Relaxed crystal structures

LaOSe (Cmce), relaxed in r2SCAN:
{"group": "Cmce", "cell": {"a": 13.62, "b": 6.087, "c": 6.081}, "sites": [["La", "8d", 0.1666, 0, 0], ["O", "8e", 0.25, 0.2432, 0.25], ["Se", "8f", 0, 0.1386, 0.6391]]}

LaAsF (Cmce), relaxed in r2SCAN:
{"group": "Cmce", "cell": {"a": 13.476, "b": 6.242, "c": 6.205}, "sites": [["La", "8d", 0.1409, 0, 0], ["F", "8e", 0.25, 0.2291, 0.25], ["As", "8f", 0, 0.1396, 0.6403]]}

LaAsO (P21/m), relaxed in r2SCAN:
{"group": "P2_1/m", "cell": {"a": 5.886, "b": 5.869, "c": 7.607, "beta": 92.62}, "sites": [["La", "2e", 0.9914, 0.25, 0.839], ["La", "2e", 0.4922, 0.75, 0.8454], ["O", "4f", 0.2466, -0.0005, -0.0006], ["As", "4f", 0.7133, 0.5369, 0.5021]]}

LaOSe (P21/c), relaxed in r2SCAN:
{"group": "P2_1/c", "cell": {"a": 7.176, "b": 4.275, "c": 8.59, "beta": 91.08}, "sites": [["La", "4e", 0.3395, 0.737, 0.3725], ["O", "4e", 0.4999, 0.2442, 0.3745], ["Se", "4e", -0.0005, 0.1744, 0.3842]]}

LaOSe (I41/acd), relaxed in r2SCAN:
{"group": "I4_1/acd", "origin": 2, "cell": {"a": 6.086, "c": 27.225}, "sites": [["La", "16d", 0, 0.25, 0.2917], ["O", "16e", 0.2432, 0, 0.25], ["Se", "16f", 0.1387, 0.3887, 0.125]]}
